Relaxed structures from a DFT study of C on O's site next to N on O's site in ZrO2 (P21/c)

They can include metastable forms and reference structures, such as a clean host or a free molecule. Learned potentials proposed many of the starting structures, and made any amorphous part.

A periodic cell (CNO94Zr48, charge +3), relaxed in HSE06:
144
Lattice="-4.2653 -10.3944 -5.2491 4.2653 -10.3944 5.2491 -11.1837 5.1972 5.2491" pbc="T T T"
Zr -3.361 -10.156 -3.721
O -4.941 -9.062 -2.77
O -4.463 -11.737 -2.521
O -4.471 -6.537 -2.513
O -2.617 -9.495 -1.856
O -2.579 -4.181 -1.856
O -2.631 -14.764 -1.785
O -7.775 -9.542 -1.818
Zr -6.04 -10.599 -1.533
Zr -6.085 -5.46 -1.55
Zr -3.802 -13.214 -1.078
Zr -8.967 -8.024 -1.096
Zr -3.801 -7.997 -1.095
O -2.045 -17.47 -0.893
O -7.218 -12.095 -0.815
O -2.089 -12.12 -0.811
O -12.417 -6.905 -0.786
O -7.246 -6.937 -0.813
O -2.095 -6.877 -0.769
O -0.16 -19.517 -0.151
O -5.377 -14.341 -0.106
O -0.224 -14.317 -0.122
O -10.543 -9.128 -0.107
O -5.356 -9.128 -0.127
O -0.228 -9.149 -0.115
O -5.411 -3.971 -0.13
O -10.545 -3.927 -0.109
O -0.258 -3.934 -0.093
O -4.898 -11.652 0.108
O -10.076 -6.462 0.116
O -4.918 -6.467 0.11
O -3.029 -3.432 0.695
O -3.081 -13.853 0.819
O -8.198 -8.69 0.788
O -3.012 -8.685 0.79
O -13.339 -3.463 0.81
O -8.215 -3.492 0.789
Zr -1.339 -17.976 1.101
Zr -6.46 -12.75 1.092
Zr -1.369 -12.798 1.076
Zr -11.633 -7.584 1.099
Zr -6.49 -7.577 1.095
Zr -1.325 -7.573 1.108
Zr -11.624 -2.369 1.124
Zr -6.528 -2.376 1.111
Zr -1.315 -2.457 1.204
Zr 0.865 -10.267 1.426
Zr 0.904 -15.363 1.515
Zr -9.386 -10.173 1.523
Zr -4.233 -10.165 1.514
Zr -9.402 -4.982 1.529
Zr -4.25 -4.985 1.514
Zr 0.915 -5.007 1.545
Zr -4.269 -15.365 1.55
Zr -4.26 0.221 1.551
O -2.516 -16.442 1.773
O -7.683 -11.293 1.839
O -2.507 -11.247 1.81
O -12.867 -6.09 1.81
O -7.694 -6.098 1.839
O -2.532 -6.07 1.819
O -7.701 -0.895 1.846
O -2.525 -0.897 1.779
O -0.707 -14.298 2.5
O -5.835 -14.24 2.52
O -10.976 -9.079 2.514
O -5.801 -9.045 2.505
O -10.972 -3.863 2.517
O -5.811 -3.852 2.484
O -0.668 -3.856 2.534
O -5.839 1.326 2.526
O -0.438 -9.081 2.56
O -5.361 -16.929 2.746
O -0.234 -11.791 2.697
O -10.502 -11.739 2.729
O -5.339 -11.709 2.738
O -10.531 -6.541 2.729
O -5.343 -6.509 2.727
O -5.363 -1.321 2.735
O -0.243 -6.52 2.768
O -10.521 -1.336 2.766
O -8.671 -14.716 3.415
O -3.512 -14.718 3.422
O -8.62 -9.481 3.404
O -3.458 -9.472 3.407
O -8.646 -4.295 3.428
O -3.474 -4.263 3.363
O -8.648 0.862 3.438
Zr -6.932 -15.806 3.74
Zr -12.069 -10.62 3.713
Zr -6.904 -10.591 3.709
Zr -1.809 -10.625 3.722
Zr -12.099 -5.416 3.688
Zr -6.926 -5.397 3.711
Zr -1.815 -5.402 3.731
Zr -12.092 -0.207 3.728
Zr -6.923 -0.222 3.733
Zr 0.29 -13.306 4.118
N 1.521 -10.065 4.142
Zr -9.832 -8.024 4.133
Zr -4.686 -7.997 4.142
Zr -4.679 -2.786 4.123
Zr -4.709 -13.213 4.151
Zr -9.767 -13.144 4.164
Zr -9.85 -2.821 4.16
Zr -9.81 2.321 4.165
Zr 0.384 -7.904 4.258
O -2.987 -12.108 4.439
C 1.503 -11.207 4.392
O -8.107 -12.065 4.48
O -2.984 -6.89 4.467
O -8.161 -6.845 4.507
O -8.139 -1.726 4.473
O -6.268 -9.105 5.13
O -1.13 -9.145 5.148
O -6.233 -3.915 5.105
O -10.953 -6.461 5.338
O -5.797 -6.449 5.341
O -11.145 3.892 5.263
O -0.693 -11.686 5.364
O -10.963 -11.636 5.353
O -5.793 -11.644 5.374
O -0.652 -6.474 5.365
O -10.943 -1.278 5.39
O -5.794 -1.256 5.352
O -9.075 -8.676 6.027
O -3.89 -3.478 6.001
O -3.946 -8.681 6.052
O -9.077 -3.55 6.142
O -9.112 1.715 6.068
O 1.132 -8.555 6.165
Zr -7.36 -7.593 6.317
Zr -7.366 -2.363 6.316
Zr -2.237 -7.603 6.369
Zr -5.027 -4.965 6.688
Zr -5.138 -10.178 6.777
O -8.585 -11.271 7.104
O -3.378 -6.067 7.065
O -8.557 -0.879 7.063
O -8.549 -6.081 7.251
O -6.652 -3.862 7.708
O -6.705 -9.053 7.765
O -6.108 -6.561 7.941
Zr -7.412 -5.335 8.836

A periodic cell (CNO94Zr48, charge +2, net moment 1 μB), relaxed in HSE06:
144
Lattice="-4.2653 -10.3944 -5.2491 4.2653 -10.3944 5.2491 -11.1837 5.1972 5.2491" pbc="T T T"
Zr -3.351 -10.154 -3.712
O -4.938 -9.058 -2.756
O -4.466 -11.732 -2.509
O -4.471 -6.532 -2.508
O -2.581 -4.183 -1.853
O -2.633 -14.755 -1.787
O -7.775 -9.542 -1.824
O -2.61 -9.495 -1.841
Zr -6.045 -10.599 -1.531
Zr -6.073 -5.442 -1.544
Zr -3.805 -13.213 -1.078
Zr -8.962 -8.027 -1.101
Zr -3.802 -7.997 -1.092
O -2.049 -17.451 -0.879
O -7.225 -12.102 -0.814
O -2.089 -12.116 -0.807
O -12.404 -6.909 -0.788
O -7.241 -6.934 -0.817
O -2.096 -6.879 -0.776
O -0.161 -19.512 -0.119
O -5.379 -14.347 -0.111
O -0.23 -14.317 -0.119
O -10.538 -9.13 -0.11
O -5.362 -9.128 -0.125
O -0.226 -9.147 -0.114
O -5.402 -3.953 -0.121
O -10.548 -3.93 -0.111
O -0.256 -3.918 -0.107
O -4.909 -11.655 0.112
O -10.071 -6.462 0.117
O -4.917 -6.458 0.113
O -3.02 -3.421 0.707
O -3.082 -13.859 0.817
O -8.198 -8.688 0.788
O -3.023 -8.678 0.796
O -13.335 -3.465 0.813
O -8.221 -3.494 0.79
Zr -1.339 -17.976 1.104
Zr -6.473 -12.759 1.093
Zr -1.369 -12.793 1.082
Zr -11.633 -7.583 1.1
Zr -6.49 -7.572 1.094
Zr -1.322 -7.576 1.107
Zr -11.626 -2.368 1.122
Zr -6.531 -2.377 1.113
Zr -1.299 -2.428 1.183
Zr -4.266 -15.375 1.541
Zr 0.9 -15.355 1.523
Zr 0.882 -10.268 1.459
Zr -9.392 -10.175 1.523
Zr -4.242 -10.165 1.517
Zr -9.405 -4.982 1.529
Zr -4.242 -4.972 1.516
Zr 0.914 -5 1.542
Zr -4.261 0.212 1.528
O -2.516 -16.445 1.781
O -7.687 -11.293 1.833
O -2.53 -11.256 1.811
O -12.852 -6.087 1.818
O -7.689 -6.087 1.83
O -2.527 -6.067 1.816
O -7.705 -0.898 1.85
O -2.518 -0.888 1.775
O -0.703 -14.286 2.505
O -5.834 -14.247 2.513
O -10.977 -9.074 2.513
O -0.496 -9.073 2.536
O -5.81 -9.044 2.503
O -10.971 -3.863 2.517
O -5.812 -3.855 2.493
O -0.667 -3.848 2.523
O -5.834 1.324 2.519
O -5.361 -16.931 2.743
O -0.26 -11.783 2.689
O -10.503 -11.73 2.738
O -5.351 -11.715 2.739
O -10.523 -6.54 2.734
O -5.342 -6.51 2.727
O -5.362 -1.326 2.744
O -0.233 -6.529 2.764
O -10.521 -1.337 2.765
O -8.667 -14.712 3.423
O -3.513 -14.721 3.421
O -8.628 -9.493 3.405
O -3.471 -9.477 3.409
O -8.649 -4.303 3.437
O -3.473 -4.27 3.371
O -8.644 0.866 3.434
Zr -6.934 -15.808 3.735
Zr -12.075 -10.621 3.721
Zr -6.912 -10.596 3.713
Zr -1.809 -10.623 3.724
Zr -12.088 -5.415 3.701
Zr -6.927 -5.403 3.713
Zr -1.803 -5.415 3.728
Zr -12.095 -0.202 3.725
Zr -6.924 -0.227 3.734
N 1.494 -10.067 4.035
Zr 0.319 -13.258 4.135
Zr -4.711 -13.215 4.148
Zr -9.831 -8.025 4.135
Zr -4.691 -7.999 4.143
Zr -4.685 -2.798 4.134
Zr -9.786 -13.156 4.162
Zr 0.403 -7.966 4.235
Zr -9.848 -2.819 4.166
Zr -9.811 2.333 4.155
C 1.616 -11.249 4.33
O -3.002 -12.107 4.438
O -8.113 -12.073 4.475
O -8.14 -6.879 4.47
O -2.985 -6.89 4.464
O -8.137 -1.728 4.474
O -6.263 -9.115 5.124
O -1.15 -9.136 5.147
O -6.247 -3.921 5.115
O -10.946 -6.458 5.348
O -5.796 -6.45 5.345
O -11.055 3.901 5.319
O -0.736 -11.673 5.379
O -10.963 -11.636 5.361
O -5.797 -11.649 5.375
O -0.643 -6.487 5.361
O -10.947 -1.265 5.385
O -5.798 -1.261 5.361
O -9.079 -8.678 6.026
O -3.907 -3.485 6.014
O -3.947 -8.681 6.051
O 1.144 -8.581 6.146
O -9.105 1.712 6.064
O -9.101 -3.516 6.15
Zr -7.363 -7.582 6.325
Zr -7.371 -2.372 6.337
Zr -2.235 -7.597 6.364
Zr -5.069 -4.968 6.721
Zr -5.139 -10.177 6.775
O -8.586 -11.269 7.101
O -8.529 -6.067 7.15
O -3.395 -6.07 7.07
O -8.557 -0.872 7.069
O -6.675 -3.85 7.727
O -6.703 -9.061 7.757
O -6.142 -6.566 7.955
Zr -7.496 -5.355 8.917

A periodic cell (CNO94Zr48, charge +1), relaxed in HSE06:
144
Lattice="-4.2653 -10.3944 -5.2491 4.2653 -10.3944 5.2491 -11.1837 5.1972 5.2491" pbc="T T T"
Zr -3.362 -10.157 -3.719
O -4.936 -9.057 -2.751
O -4.471 -11.726 -2.502
O -4.466 -6.527 -2.501
O -2.571 -4.174 -1.854
O -2.634 -14.738 -1.8
O -7.767 -9.523 -1.836
O -2.607 -9.488 -1.849
Zr -6.056 -10.604 -1.513
Zr -6.067 -5.436 -1.536
Zr -3.813 -13.213 -1.082
Zr -8.956 -8.032 -1.106
Zr -3.801 -8.002 -1.088
O -2.053 -17.41 -0.842
O -7.243 -12.091 -0.775
O -2.102 -12.106 -0.802
O -12.415 -6.9 -0.786
O -7.242 -6.925 -0.805
O -2.102 -6.869 -0.77
O -0.179 -19.506 -0.118
O -5.378 -14.35 -0.116
O -0.234 -14.319 -0.121
O -10.537 -9.127 -0.114
O -5.357 -9.124 -0.114
O -0.227 -9.14 -0.137
O -5.386 -3.951 -0.123
O -10.544 -3.926 -0.119
O -0.259 -3.912 -0.116
O -4.912 -11.66 0.123
O -10.077 -6.461 0.115
O -4.916 -6.461 0.12
O -3.013 -3.457 0.717
O -3.074 -13.873 0.809
O -8.193 -8.698 0.785
O -3.011 -8.692 0.789
O -13.34 -3.473 0.805
O -8.217 -3.501 0.784
Zr -1.322 -17.962 1.104
Zr -6.481 -12.766 1.102
Zr -1.368 -12.79 1.087
Zr -11.64 -7.585 1.093
Zr -6.487 -7.576 1.098
Zr -1.313 -7.575 1.107
Zr -11.634 -2.367 1.113
Zr -6.533 -2.38 1.114
Zr -1.323 -2.398 1.175
Zr 0.895 -10.257 1.422
Zr -4.265 -15.389 1.527
Zr 0.901 -15.345 1.526
Zr -9.397 -10.176 1.525
Zr -4.228 -10.169 1.532
Zr -9.409 -4.984 1.521
Zr -4.234 -4.976 1.525
Zr 0.903 -4.996 1.54
Zr -4.254 0.194 1.494
O -2.521 -16.462 1.802
O -7.694 -11.3 1.846
O -2.526 -11.269 1.828
O -12.86 -6.092 1.819
O -7.693 -6.093 1.829
O -2.532 -6.091 1.831
O -7.71 -0.898 1.848
O -2.552 -0.934 1.874
O -5.827 -14.255 2.508
O -0.696 -14.28 2.509
O -10.976 -9.068 2.507
O -5.806 -9.054 2.508
O -0.5 -9.102 2.514
O -10.971 -3.862 2.503
O -5.811 -3.865 2.493
O -0.672 -3.846 2.511
O -5.823 1.318 2.518
O -5.365 -16.932 2.746
O -0.237 -11.782 2.682
O -10.509 -11.723 2.743
O -5.355 -11.72 2.744
O -10.526 -6.537 2.727
O -5.349 -6.52 2.733
O -5.368 -1.335 2.745
O -0.226 -6.562 2.755
O -10.525 -1.333 2.758
O -8.662 -14.698 3.421
O -3.505 -14.718 3.418
O -8.63 -9.491 3.404
O -3.453 -9.471 3.408
O -8.649 -4.301 3.425
O -3.463 -4.273 3.377
O -8.646 0.88 3.43
Zr -6.938 -15.806 3.729
Zr -12.092 -10.629 3.728
Zr -6.916 -10.601 3.718
Zr -1.751 -10.613 3.735
Zr -12.095 -5.417 3.693
Zr -6.928 -5.408 3.712
Zr -1.775 -5.444 3.732
Zr -12.094 -0.199 3.725
Zr -6.923 -0.221 3.727
Zr -4.695 -13.213 4.144
Zr -9.838 -8.027 4.13
Zr -4.682 -8.008 4.149
Zr -9.844 -2.813 4.15
Zr -4.681 -2.811 4.138
Zr -9.804 -13.169 4.155
Zr 0.349 -13.236 4.153
C 1.305 -10.271 4.216
Zr 0.448 -8.107 4.229
Zr -9.83 2.351 4.15
O -2.996 -12.099 4.442
O -8.124 -12.073 4.476
N 1.773 -11.429 4.455
O -8.146 -6.88 4.461
O -3.001 -6.871 4.479
O -8.137 -1.718 4.465
O -6.27 -9.114 5.124
O -6.254 -3.921 5.113
O -1.233 -9.102 5.175
O -10.956 -6.463 5.331
O -5.808 -6.448 5.35
O -11.052 3.908 5.334
O -0.736 -11.702 5.385
O -10.95 -11.633 5.371
O -5.802 -11.647 5.374
O -0.635 -6.498 5.367
O -10.948 -1.259 5.375
O -5.803 -1.259 5.365
O -9.083 -8.675 6.022
O -3.919 -3.493 6.023
O -3.962 -8.671 6.056
O 1.188 -8.627 6.132
O -9.105 -3.498 6.11
O -9.106 1.708 6.055
Zr -7.367 -7.571 6.328
Zr -7.374 -2.37 6.339
Zr -2.228 -7.59 6.366
Zr -5.097 -4.971 6.741
Zr -5.14 -10.168 6.775
O -8.59 -11.271 7.103
O -3.417 -6.07 7.085
O -8.552 -6.048 7.103
O -8.565 -0.875 7.073
O -6.694 -3.841 7.729
O -6.708 -9.059 7.753
O -6.193 -6.558 7.962
Zr -7.62 -5.354 8.935

A periodic cell (CNO94Zr48, charge +3), relaxed in DD-r2SCAN (20.6% exact exchange):
144
Lattice="-4.2734 -10.3983 -5.2344 4.2734 -10.3983 5.2344 -11.1317 5.1992 5.2344" pbc="T T T"
Zr -3.371 -10.168 -3.71
O -4.947 -9.066 -2.754
O -4.455 -11.746 -2.519
O -4.463 -6.543 -2.512
O -2.652 -14.798 -1.756
O -7.78 -9.57 -1.792
O -2.637 -9.526 -1.827
O -2.593 -4.2 -1.835
Zr -6.031 -10.601 -1.526
Zr -6.076 -5.46 -1.545
Zr -3.799 -13.217 -1.075
Zr -8.95 -8.024 -1.093
Zr -3.799 -7.998 -1.092
O -2.03 -17.502 -0.909
O -2.071 -12.154 -0.83
O -7.184 -12.13 -0.832
O -7.212 -6.97 -0.833
O -12.367 -6.938 -0.806
O -2.079 -6.904 -0.787
O -0.171 -19.53 -0.142
O -5.373 -14.352 -0.099
O -0.235 -14.328 -0.114
O -0.238 -9.155 -0.107
O -10.524 -9.137 -0.101
O -5.351 -9.136 -0.119
O -5.408 -3.976 -0.122
O -10.527 -3.935 -0.102
O -0.271 -3.938 -0.088
O -4.879 -11.656 0.102
O -10.043 -6.465 0.11
O -4.9 -6.469 0.105
O -3.035 -3.42 0.71
O -3.092 -13.834 0.841
O -8.193 -8.671 0.807
O -3.023 -8.664 0.811
O -8.211 -3.472 0.807
O -13.32 -3.442 0.83
Zr -1.332 -17.993 1.098
Zr -6.438 -12.763 1.091
Zr -1.363 -12.81 1.075
Zr -11.599 -7.596 1.098
Zr -6.469 -7.589 1.092
Zr -1.318 -7.584 1.107
Zr -11.588 -2.379 1.121
Zr -6.509 -2.384 1.11
Zr -1.31 -2.462 1.203
Zr 0.865 -10.278 1.425
Zr -4.255 -15.38 1.545
Zr 0.902 -15.376 1.51
Zr -9.358 -10.184 1.518
Zr -4.22 -10.177 1.51
Zr -9.375 -4.992 1.524
Zr -4.235 -4.996 1.512
Zr 0.913 -5.015 1.541
Zr -4.246 0.213 1.547
O -2.489 -16.429 1.747
O -7.638 -11.273 1.811
O -2.473 -11.225 1.782
O -12.807 -6.069 1.784
O -7.651 -6.078 1.812
O -2.501 -6.051 1.796
O -7.658 -0.872 1.82
O -2.502 -0.883 1.765
O -0.706 -14.304 2.501
O -5.819 -14.247 2.52
O -10.947 -9.083 2.513
O -5.785 -9.049 2.504
O -10.942 -3.865 2.517
O -5.794 -3.854 2.483
O -0.666 -3.859 2.535
O -5.822 1.325 2.524
O -0.443 -9.091 2.56
O -5.331 -16.941 2.734
O -0.218 -11.801 2.688
O -10.459 -11.746 2.717
O -5.308 -11.72 2.725
O -10.486 -6.548 2.717
O -5.314 -6.518 2.715
O -5.335 -1.326 2.724
O -0.226 -6.53 2.754
O -10.476 -1.341 2.752
O -8.66 -14.756 3.431
O -3.511 -14.754 3.433
O -8.602 -9.511 3.415
O -3.459 -9.507 3.421
O -8.628 -4.322 3.437
O -3.474 -4.296 3.38
O -8.634 0.832 3.452
Zr -6.9 -15.81 3.731
Zr -12.024 -10.622 3.705
Zr -6.872 -10.593 3.7
Zr -1.79 -10.626 3.712
Zr -12.052 -5.416 3.68
Zr -6.894 -5.396 3.7
Zr -1.796 -5.404 3.723
Zr -12.044 -0.205 3.718
Zr -6.892 -0.22 3.724
Zr 0.297 -13.31 4.111
Zr -4.683 -13.216 4.139
N 1.522 -10.07 4.135
Zr -9.793 -8.025 4.121
Zr -4.662 -7.999 4.131
Zr -9.81 -2.821 4.148
Zr -4.654 -2.784 4.113
Zr -9.73 -13.147 4.152
Zr 0.4 -7.908 4.241
Zr -9.771 2.325 4.153
O -8.049 -12.102 4.444
O -2.944 -12.144 4.403
C 1.518 -11.208 4.386
O -2.941 -6.924 4.433
O -8.086 -1.752 4.442
O -8.109 -6.869 4.477
O -1.113 -9.152 5.139
O -6.24 -9.114 5.121
O -6.205 -3.921 5.096
O -11.084 3.891 5.247
O -0.671 -11.691 5.348
O -10.908 -11.643 5.332
O -10.898 -6.464 5.319
O -5.756 -6.452 5.321
O -0.626 -6.476 5.345
O -5.754 -1.257 5.333
O -5.751 -11.649 5.353
O -10.886 -1.277 5.37
O -9.046 -8.661 6.027
O -3.881 -3.451 6.011
O -3.934 -8.661 6.06
O -9.042 -3.537 6.143
O -9.087 1.74 6.074
O 1.139 -8.546 6.164
Zr -7.318 -7.603 6.301
Zr -7.323 -2.372 6.3
Zr -2.208 -7.614 6.353
Zr -4.99 -4.974 6.667
Zr -5.102 -10.19 6.758
O -3.322 -6.043 7.021
O -8.493 -0.858 7.024
O -8.52 -11.256 7.064
O -8.493 -6.076 7.225
O -6.666 -9.056 7.749
O -6.608 -3.859 7.69
O -6.059 -6.567 7.914
Zr -7.357 -5.335 8.815

A periodic cell (CNO94Zr48, charge +2, net moment 1 μB), relaxed in DD-r2SCAN (20.6% exact exchange):
144
Lattice="-4.2734 -10.3983 -5.2344 4.2734 -10.3983 5.2344 -11.1317 5.1992 5.2344" pbc="T T T"
Zr -3.359 -10.166 -3.702
O -4.943 -9.061 -2.741
O -4.457 -11.739 -2.507
O -4.462 -6.537 -2.507
O -2.652 -14.787 -1.76
O -7.778 -9.569 -1.8
O -2.629 -9.525 -1.814
O -2.593 -4.2 -1.832
Zr -6.035 -10.6 -1.525
Zr -6.064 -5.442 -1.539
Zr -3.801 -13.215 -1.076
Zr -8.944 -8.026 -1.099
Zr -3.798 -7.997 -1.09
O -2.032 -17.482 -0.896
O -7.191 -12.133 -0.83
O -2.07 -12.149 -0.827
O -7.207 -6.964 -0.836
O -12.355 -6.94 -0.808
O -2.078 -6.905 -0.794
O -0.169 -19.523 -0.112
O -5.373 -14.356 -0.105
O -0.239 -14.327 -0.113
O -0.235 -9.152 -0.107
O -10.517 -9.138 -0.105
O -5.356 -9.134 -0.118
O -5.398 -3.958 -0.115
O -10.528 -3.936 -0.105
O -0.267 -3.921 -0.102
O -4.888 -11.658 0.105
O -10.036 -6.465 0.11
O -4.898 -6.459 0.107
O -3.024 -3.409 0.721
O -3.091 -13.839 0.838
O -8.192 -8.668 0.806
O -3.032 -8.657 0.815
O -8.216 -3.472 0.807
O -13.314 -3.443 0.832
Zr -1.331 -17.991 1.1
Zr -6.449 -12.771 1.091
Zr -1.362 -12.804 1.079
Zr -11.597 -7.594 1.098
Zr -6.468 -7.582 1.091
Zr -1.314 -7.586 1.105
Zr -11.589 -2.377 1.118
Zr -6.51 -2.385 1.111
Zr -1.292 -2.433 1.182
Zr -4.251 -15.389 1.535
Zr 0.9 -15.367 1.517
Zr 0.883 -10.276 1.456
Zr -9.362 -10.185 1.518
Zr -4.227 -10.176 1.512
Zr -9.376 -4.991 1.523
Zr -4.226 -4.982 1.512
Zr 0.914 -5.008 1.538
Zr -4.245 0.205 1.523
O -2.487 -16.432 1.754
O -7.641 -11.273 1.806
O -2.496 -11.233 1.782
O -12.791 -6.065 1.791
O -7.645 -6.066 1.802
O -2.496 -6.048 1.792
O -7.661 -0.875 1.823
O -2.494 -0.874 1.76
O -5.816 -14.252 2.512
O -0.701 -14.292 2.504
O -10.946 -9.076 2.512
O -0.499 -9.081 2.536
O -5.793 -9.048 2.502
O -10.939 -3.864 2.516
O -5.794 -3.855 2.491
O -0.663 -3.85 2.523
O -5.815 1.324 2.517
O -5.331 -16.942 2.729
O -0.243 -11.793 2.678
O -10.458 -11.736 2.725
O -5.319 -11.724 2.724
O -10.477 -6.546 2.72
O -5.311 -6.517 2.714
O -0.214 -6.538 2.749
O -5.333 -1.331 2.731
O -10.475 -1.34 2.75
O -3.51 -14.755 3.432
O -8.652 -14.748 3.437
O -8.61 -9.522 3.415
O -3.469 -9.51 3.422
O -8.63 -4.329 3.445
O -3.47 -4.299 3.384
O -8.628 0.839 3.447
Zr -6.901 -15.811 3.724
Zr -12.029 -10.622 3.712
Zr -6.878 -10.597 3.702
Zr -1.789 -10.622 3.713
Zr -12.04 -5.414 3.692
Zr -6.893 -5.401 3.702
Zr -1.782 -5.415 3.719
Zr -12.046 -0.199 3.714
Zr -6.891 -0.223 3.724
N 1.499 -10.077 4.029
Zr 0.326 -13.262 4.126
Zr -9.746 -13.158 4.149
Zr -4.684 -13.217 4.135
Zr -9.79 -8.025 4.123
Zr -4.665 -7.999 4.131
Zr -4.658 -2.795 4.122
Zr -9.77 2.338 4.143
Zr 0.42 -7.969 4.217
Zr -9.807 -2.817 4.153
C 1.63 -11.257 4.321
O -8.055 -12.107 4.439
O -2.959 -12.141 4.401
O -8.085 -6.905 4.437
O -2.943 -6.92 4.43
O -8.083 -1.753 4.442
O -6.234 -9.123 5.115
O -1.132 -9.142 5.137
O -6.218 -3.926 5.106
O -10.906 -11.641 5.34
O -10.889 -6.46 5.326
O -5.754 -6.451 5.325
O -0.615 -6.488 5.339
O -5.757 -1.261 5.341
O -10.996 3.901 5.3
O -5.754 -11.653 5.353
O -0.713 -11.677 5.361
O -10.89 -1.263 5.364
O -9.047 -8.661 6.025
O -3.894 -3.46 6.021
O -3.932 -8.66 6.056
O 1.152 -8.571 6.143
O -9.077 1.738 6.069
O -9.067 -3.499 6.15
Zr -7.318 -7.591 6.307
Zr -2.204 -7.607 6.347
Zr -7.327 -2.379 6.32
Zr -5.03 -4.976 6.7
Zr -5.102 -10.187 6.756
O -3.34 -6.047 7.027
O -8.491 -0.85 7.029
O -8.519 -11.253 7.061
O -8.469 -6.055 7.116
O -6.662 -9.062 7.741
O -6.63 -3.847 7.708
O -6.091 -6.571 7.927
Zr -7.439 -5.353 8.893

A periodic cell (CNO94Zr48, charge +1), relaxed in DD-r2SCAN (20.6% exact exchange):
144
Lattice="-4.2734 -10.3983 -5.2344 4.2734 -10.3983 5.2344 -11.1317 5.1992 5.2344" pbc="T T T"
Zr -3.369 -10.17 -3.708
O -4.941 -9.061 -2.735
O -4.46 -11.734 -2.5
O -4.456 -6.533 -2.499
O -2.652 -14.771 -1.772
O -7.77 -9.551 -1.808
O -2.624 -9.519 -1.821
O -2.583 -4.193 -1.833
Zr -6.044 -10.606 -1.506
Zr -6.055 -5.435 -1.53
Zr -3.808 -13.216 -1.079
Zr -8.937 -8.032 -1.103
Zr -3.796 -8.002 -1.084
O -2.037 -17.44 -0.856
O -7.208 -12.123 -0.789
O -2.082 -12.139 -0.821
O -7.206 -6.955 -0.824
O -12.364 -6.933 -0.805
O -2.083 -6.897 -0.787
O -0.186 -19.519 -0.11
O -5.371 -14.361 -0.108
O -0.242 -14.33 -0.114
O -10.515 -9.137 -0.107
O -5.35 -9.131 -0.106
O -0.235 -9.148 -0.128
O -5.38 -3.956 -0.115
O -10.524 -3.934 -0.111
O -0.269 -3.917 -0.11
O -4.891 -11.664 0.117
O -10.041 -6.465 0.109
O -4.895 -6.463 0.115
O -3.016 -3.446 0.732
O -3.082 -13.855 0.83
O -8.186 -8.678 0.805
O -3.017 -8.674 0.809
O -13.318 -3.453 0.825
O -8.212 -3.48 0.803
Zr -1.314 -17.977 1.103
Zr -6.457 -12.78 1.101
Zr -1.359 -12.803 1.085
Zr -11.602 -7.596 1.092
Zr -6.464 -7.587 1.096
Zr -1.303 -7.588 1.107
Zr -11.596 -2.377 1.11
Zr -6.51 -2.39 1.113
Zr -1.315 -2.403 1.172
Zr 0.897 -10.267 1.419
Zr -4.247 -15.403 1.524
Zr 0.901 -15.359 1.521
Zr -9.366 -10.188 1.521
Zr -4.213 -10.18 1.527
Zr -9.379 -4.995 1.517
Zr -4.217 -4.986 1.521
Zr 0.904 -5.005 1.537
Zr -4.236 0.186 1.489
O -2.49 -16.447 1.777
O -7.648 -11.282 1.82
O -2.493 -11.249 1.8
O -12.797 -6.072 1.793
O -7.647 -6.072 1.803
O -2.5 -6.074 1.808
O -7.665 -0.877 1.823
O -2.526 -0.92 1.861
O -5.809 -14.262 2.509
O -0.692 -14.285 2.509
O -10.944 -9.073 2.507
O -5.789 -9.057 2.507
O -0.496 -9.109 2.517
O -10.938 -3.865 2.503
O -5.792 -3.867 2.492
O -0.668 -3.848 2.512
O -5.804 1.317 2.516
O -5.332 -16.944 2.733
O -0.22 -11.789 2.672
O -10.463 -11.731 2.73
O -5.322 -11.729 2.731
O -0.207 -6.571 2.744
O -10.478 -6.545 2.714
O -5.317 -6.528 2.721
O -10.478 -1.338 2.744
O -5.336 -1.34 2.733
O -3.501 -14.751 3.43
O -8.646 -14.735 3.436
O -8.611 -9.522 3.416
O -3.45 -9.503 3.42
O -8.629 -4.33 3.436
O -3.456 -4.3 3.389
O -8.627 0.852 3.442
Zr -6.904 -15.811 3.72
Zr -12.043 -10.631 3.719
Zr -6.882 -10.603 3.708
Zr -1.736 -10.616 3.725
Zr -12.045 -5.417 3.685
Zr -6.893 -5.407 3.702
Zr -1.754 -5.444 3.723
Zr -12.044 -0.198 3.715
Zr -6.888 -0.219 3.717
Zr -9.764 -13.172 4.143
Zr -4.67 -13.216 4.132
Zr 0.361 -13.237 4.144
Zr -9.796 -8.028 4.118
Zr -4.656 -8.009 4.138
Zr -9.801 -2.812 4.139
Zr -4.653 -2.809 4.128
Zr -9.788 2.354 4.139
C 1.327 -10.281 4.21
Zr 0.464 -8.104 4.217
O -8.066 -12.108 4.441
O -2.956 -12.132 4.407
N 1.789 -11.443 4.441
O -8.089 -6.91 4.428
O -2.96 -6.9 4.447
O -8.081 -1.745 4.433
O -6.24 -9.124 5.116
O -6.224 -3.928 5.105
O -1.214 -9.111 5.162
O -10.893 -11.64 5.35
O -10.899 -6.467 5.31
O -5.764 -6.452 5.33
O -0.605 -6.502 5.346
O -5.76 -1.261 5.345
O -10.989 3.907 5.316
O -5.758 -11.653 5.353
O -0.715 -11.707 5.368
O -10.89 -1.259 5.356
O -9.05 -8.66 6.023
O -3.903 -3.472 6.031
O -3.945 -8.653 6.061
O 1.192 -8.613 6.134
O -9.07 -3.483 6.11
O -9.076 1.73 6.061
Zr -7.321 -7.583 6.311
Zr -2.198 -7.601 6.35
Zr -7.328 -2.378 6.322
Zr -5.058 -4.981 6.722
Zr -5.102 -10.181 6.756
O -3.361 -6.05 7.045
O -8.499 -0.856 7.036
O -8.523 -11.257 7.064
O -8.487 -6.036 7.065
O -6.666 -9.064 7.737
O -6.647 -3.839 7.711
O -6.139 -6.567 7.933
Zr -7.56 -5.355 8.911
